Relaxed structures from a DFT study of atomic Si adsorbed on Al-terminated θ-CuAl2(001)

They can include metastable forms and reference structures, such as a clean host or a free molecule. Learned potentials proposed many of the starting structures, and made any amorphous part.

A slab (Al64Cu24Si), relaxed in rev-vdW-DF2 with the first 48 atoms held:
89
Lattice="12.0884 0 0 0 12.0884 0 0 0 22.5" pbc="T T F"
Al 3.979 0.957 6
Al 10.023 0.957 6
Al 0.957 2.065 6
Al 7.001 2.065 6
Al 5.088 3.979 6
Al 11.132 3.979 6
Al 2.065 5.088 6
Al 8.11 5.088 6
Al 3.979 7.001 6
Al 10.023 7.001 6
Al 0.957 8.11 6
Al 7.001 8.11 6
Al 5.088 10.023 6
Al 11.132 10.023 6
Al 2.065 11.132 6
Al 8.11 11.132 6
Cu 0 0 7.218
Cu 6.044 0 7.218
Cu 3.022 3.022 7.218
Cu 9.066 3.022 7.218
Cu 0 6.044 7.218
Cu 6.044 6.044 7.218
Cu 3.022 9.066 7.218
Cu 9.066 9.066 7.218
Al 2.065 0.957 8.435
Al 8.11 0.957 8.435
Al 5.088 2.065 8.435
Al 11.132 2.065 8.435
Al 0.957 3.979 8.435
Al 7.001 3.979 8.435
Al 3.979 5.088 8.435
Al 10.023 5.088 8.435
Al 2.065 7.001 8.435
Al 8.11 7.001 8.435
Al 5.088 8.11 8.435
Al 11.132 8.11 8.435
Al 0.957 10.023 8.435
Al 7.001 10.023 8.435
Al 3.979 11.132 8.435
Al 10.023 11.132 8.435
Cu 0 0 9.653
Cu 6.044 0 9.653
Cu 3.022 3.022 9.653
Cu 9.066 3.022 9.653
Cu 0 6.044 9.653
Cu 6.044 6.044 9.653
Cu 3.022 9.066 9.653
Cu 9.066 9.066 9.653
Al 10.012 0.936 10.822
Al 3.977 0.953 10.801
Al 0.962 2.065 10.827
Al 6.981 2.076 10.822
Al 5.082 3.979 10.827
Al 11.152 3.968 10.822
Al 2.068 5.091 10.801
Al 8.121 5.108 10.822
Al 3.967 6.985 10.826
Al 10.023 7.006 10.827
Al 0.941 8.122 10.826
Al 6.997 8.112 10.801
Al 5.104 10.011 10.826
Al 11.136 10.021 10.801
Al 2.077 11.148 10.826
Al 8.109 11.126 10.827
Cu 3.022 9.066 12.005
Cu 3.022 3.022 12.123
Cu 9.066 3.022 12.129
Cu 0.008 6.07 12.144
Cu 6.019 6.052 12.144
Cu 9.066 9.066 12.123
Cu 0.026 12.081 12.144
Cu 6.036 12.063 12.144
Al 2.159 0.908 13.078
Al 8.161 0.898 13.089
Al 5.092 2.062 13.12
Al 11.19 2.117 13.089
Al 6.942 3.927 13.089
Al 0.952 3.982 13.12
Al 3.886 5.135 13.078
Al 9.972 5.146 13.089
Al 8.106 6.996 13.12
Al 11.18 8.203 13.078
Al 6.953 9.93 13.078
Al 10.027 11.137 13.12
Al 2.043 7.017 13.263
Al 5.071 8.087 13.263
Al 0.974 10.046 13.264
Al 4.002 11.114 13.264
Si 3.022 9.066 14.476

A slab (Al64Cu24Si), relaxed in rev-vdW-DF2 with the first 48 atoms held:
89
Lattice="12.0884 0 0 0 12.0884 0 0 0 22.5" pbc="T T F"
Al 3.979 0.957 6
Al 10.023 0.957 6
Al 0.957 2.065 6
Al 7.001 2.065 6
Al 5.088 3.979 6
Al 11.132 3.979 6
Al 2.065 5.088 6
Al 8.11 5.088 6
Al 3.979 7.001 6
Al 10.023 7.001 6
Al 0.957 8.11 6
Al 7.001 8.11 6
Al 5.088 10.023 6
Al 11.132 10.023 6
Al 2.065 11.132 6
Al 8.11 11.132 6
Cu 0 0 7.218
Cu 6.044 0 7.218
Cu 3.022 3.022 7.218
Cu 9.066 3.022 7.218
Cu 0 6.044 7.218
Cu 6.044 6.044 7.218
Cu 3.022 9.066 7.218
Cu 9.066 9.066 7.218
Al 2.065 0.957 8.435
Al 8.11 0.957 8.435
Al 5.088 2.065 8.435
Al 11.132 2.065 8.435
Al 0.957 3.979 8.435
Al 7.001 3.979 8.435
Al 3.979 5.088 8.435
Al 10.023 5.088 8.435
Al 2.065 7.001 8.435
Al 8.11 7.001 8.435
Al 5.088 8.11 8.435
Al 11.132 8.11 8.435
Al 0.957 10.023 8.435
Al 7.001 10.023 8.435
Al 3.979 11.132 8.435
Al 10.023 11.132 8.435
Cu 0 0 9.653
Cu 6.044 0 9.653
Cu 3.022 3.022 9.653
Cu 9.066 3.022 9.653
Cu 0 6.044 9.653
Cu 6.044 6.044 9.653
Cu 3.022 9.066 9.653
Cu 9.066 9.066 9.653
Al 3.964 0.949 10.806
Al 0.928 2.055 10.771
Al 7.002 2.064 10.797
Al 5.09 3.976 10.808
Al 11.121 3.95 10.771
Al 8.117 5.103 10.806
Al 10.018 6.988 10.806
Al 0.957 8.11 10.81
Al 7.012 8.139 10.771
Al 5.116 10.034 10.771
Al 11.136 10.018 10.791
Al 2.079 11.136 10.806
Al 10.016 0.951 10.857
Al 2.063 5.084 10.864
Al 3.982 7.003 10.864
Al 8.114 11.137 10.857
Cu 6.055 0.012 12.114
Cu 9.053 3.011 12.114
Cu 9.082 9.078 12.112
Cu 12.077 12.072 12.112
Cu 2.937 3.028 12.159
Cu 0.008 5.961 12.157
Cu 6.037 6.129 12.159
Cu 3.106 9.057 12.158
Al 2.07 0.905 13.108
Al 5.063 2.121 13.087
Al 0.535 3.558 13.063
Al 6.946 4.004 13.086
Al 3.951 5.115 13.12
Al 9.972 5.096 13.104
Al 2.091 6.974 13.122
Al 8.161 6.996 13.108
Al 11.187 8.085 13.092
Al 5.511 8.534 13.064
Al 0.982 9.968 13.093
Al 3.97 11.181 13.104
Al 7.835 1.232 13.327
Al 10.286 10.869 13.312
Al 10.652 1.587 13.551
Al 7.481 10.504 13.552
Si 9.067 0.004 15.073
